Relaxed crystal structures

Rb5LaO4 (Pmmn), relaxed in r2SCAN:
{"group": "Pmmn", "origin": 2, "cell": {"a": 9.126, "b": 8.747, "c": 6.609}, "sites": [["La", "2a", 0.25, 0.25, 0.2844], ["Rb", "2b", 0.25, 0.75, 0.3182], ["Rb", "8g", 0.9401, 0.9873, 0.2426], ["O", "4e", 0.25, 0.0269, 0.1032], ["O", "4f", 0.0363, 0.25, 0.4719]]}
